Relaxed surfaces of NbSbO5 (Cc)

Miller indices refer to the conventional cell with roughly a = 8.0 Å, b = 7.6 Å, c = 7.9 Å, beta = 121.0°. A slab's termination, or an adsorbate's site, needn't be the most stable one. Unless it was free, the lattice is the bulk crystal's, which may come from another functional.

A (110) slab (6 Nb, 30 O and 6 Sb atoms), relaxed in r2SCAN with the first 16 atoms held:
42
Lattice="5.5022 0 0 -2.3911 7.3904 0 0 0 29.434" pbc="T T F"
O 3.838 0.955 11.932
O 4.293 3.666 12.446
O 2.224 5.584 12.95
O 0.812 1.828 13.093
O -0.632 6.372 13.141
Sb 1.09 7.061 13.224
Nb 3.849 4.767 13.769
Sb 1.032 2.735 14.728
O 2.744 3.449 14.797
O 3.754 0.547 14.865
O -0.115 4.209 14.943
O 3.355 6.095 15.468
O 0.696 1.463 16.038
Nb 2.526 7.358 16.403
O 0.979 6.226 16.988
O 3.825 1.547 17.502
O -0.142 6.033 6.768
O 0.138 0.52 7.327
O 0.388 3.224 7.933
Nb -0.706 6.957 8.068
O 2.967 1.059 8.173
Sb 4.735 1.722 8.487
O 2.846 5.204 8.567
Sb 1.258 4.488 9.124
O 0.024 5.881 9.555
O 0.317 0.947 9.985
O 4.097 2.824 9.977
O 1.167 3.505 10.786
Nb -0.178 2.221 11.349
O 1.651 3.43 17.944
O -1.246 4.296 17.877
Sb 0.479 4.891 18.168
O -2.069 7.127 18.193
Nb 3.343 2.731 18.752
Sb 0.575 0.814 19.722
O 2.347 1.346 19.85
O -0.483 2.36 19.819
O 0.589 5.623 19.91
O 2.997 4.024 20.367
Nb 2.125 5.422 21.146
O 3.193 7.095 21.151
O 1.608 5.001 22.71

A (010) slab (6 Nb, 30 O and 6 Sb atoms), relaxed in r2SCAN with the first 18 atoms held:
42
Lattice="7.8435 0 0 -3.8327 7.0432 0 0 0 25.83" pbc="T T F"
O 0.616 0.193 10.948
O -0.086 6.85 10.997
O 1.83 3.329 11.112
O -1.3 3.714 11.16
Sb 0.283 3.527 12.162
O 6.093 0.002 12.552
O 4.316 5.071 12.644
O 4.105 1.967 12.667
Nb -3.83 7.041 12.836
Nb 0.092 7.041 12.994
O 0.183 1.967 13.163
O 0.394 5.071 13.186
O 2.171 0.002 13.278
Sb 4.204 3.527 13.668
O 5.752 3.329 14.718
O 2.622 3.714 14.67
O 3.836 6.85 14.833
O 4.538 0.193 14.882
O 2.374 6.976 6.421
Sb 3.061 7.031 8.082
O 0.934 0.024 8.254
O 0.616 3.39 8.653
O 6.402 1.639 8.979
O 4.512 3.701 9.043
O -1.081 5.367 8.98
O 2.842 1.695 9.142
O 2.507 5.449 9.073
Nb -1.567 3.534 9.245
Nb 2.287 3.541 9.263
Sb 2.187 0.001 9.788
Sb 6.108 0.001 16.042
Nb -1.635 3.541 16.567
Nb 2.355 3.534 16.585
O 6.763 1.695 16.688
O 0.59 3.701 16.787
O -1.414 5.449 16.757
O 2.48 1.639 16.851
O 2.841 5.367 16.85
O 4.538 3.39 17.177
O 4.856 0.024 17.576
Sb -0.861 7.031 17.748
O -1.548 6.976 19.409

A (110) slab (6 Nb, 30 O and 6 Sb atoms), relaxed in r2SCAN with the first 20 atoms held:
42
Lattice="5.5022 0 0 -2.3911 7.3904 0 0 0 30.5184" pbc="T T F"
O 3.754 0.547 11.844
O 2.744 3.449 11.776
O -0.115 4.209 11.922
O 3.355 6.095 12.446
O 0.696 1.463 13.016
Nb 2.526 7.358 13.382
O 0.979 6.226 13.966
O 3.825 1.547 14.481
O 1.756 3.464 14.984
O -2.047 7.099 15.128
O -1.1 4.253 15.176
Sb 0.622 4.941 15.258
Nb 3.381 2.648 15.803
Sb 0.565 0.616 16.763
O 2.277 1.329 16.832
O 0.895 5.818 16.9
O -0.583 2.09 16.978
O 2.887 3.976 17.502
O -2.163 6.734 18.072
Nb 2.058 5.238 18.438
O 0.236 2.497 7.118
O 3.888 0.72 8.719
Nb -0.433 2.25 8.661
O 4.234 3.787 9.351
O 0.945 1.976 10.009
O 2.077 5.427 10.071
O -0.81 6.42 10.102
Sb 0.997 6.999 10.217
Nb 3.768 4.871 10.893
Sb 1.039 2.752 11.76
O 0.784 4.15 19.459
O 1.109 6.976 19.484
O 3.327 5.097 19.884
O 2.035 1.837 20.849
O 4.819 1.832 20.897
Nb 3.352 0.411 21.039
Sb 0.687 3.195 21.122
Sb 3.517 5.415 21.72
O -0.518 6.717 21.794
O 2.259 6.815 22.15
O 2.057 4.137 22.202
O -0.658 4.101 22.252

A (11-1) slab (6 Nb, 30 O and 6 Sb atoms), relaxed in r2SCAN with the first 24 atoms held:
42
Lattice="5.5022 0 0 -2.8588 7.304 0 0 0 32.7391" pbc="T T F"
O 2.276 2.856 12.426
O -2.132 5.727 12.506
O 0.344 7.161 12.739
O -0.367 2.206 12.847
Sb 3.423 1.643 13.291
Sb 3.013 5.694 14.327
O 1.291 5.14 14.745
O 0.643 0.159 14.905
O 3.087 1.632 15.117
O -1.355 4.439 15.152
O 0.714 2.706 16.116
Nb 0.27 4.416 16.308
Nb 1.806 0.806 16.416
O -0.224 6.551 16.615
O 1.808 4.827 17.542
O 0.259 0.393 17.622
O 2.735 1.828 17.855
O -0.834 4.177 17.963
Sb 2.956 3.614 18.407
Sb -0.098 0.361 19.443
O 0.824 7.111 19.86
O 0.175 2.13 20.021
O 2.62 3.602 20.233
O -1.822 6.409 20.268
O 3.799 3.578 7.218
Sb 3.575 3.713 8.99
O 1.848 3.31 9.714
O -1.596 5.475 9.76
O -0.853 2.579 10.118
O 1.379 0.778 10.883
Nb 0.804 2.503 11.116
Nb -0.723 6.129 11.331
O 0.353 4.729 11.493
O 0.092 4.533 21.258
Nb 1.4 2.883 21.476
Nb -0.248 6.306 21.49
O 1.973 1.236 21.833
O 1.321 6.697 22.559
O 2.053 3.837 22.99
O -1.393 6.004 23.006
Sb 2.389 5.611 23.737
O 2.156 5.769 25.505
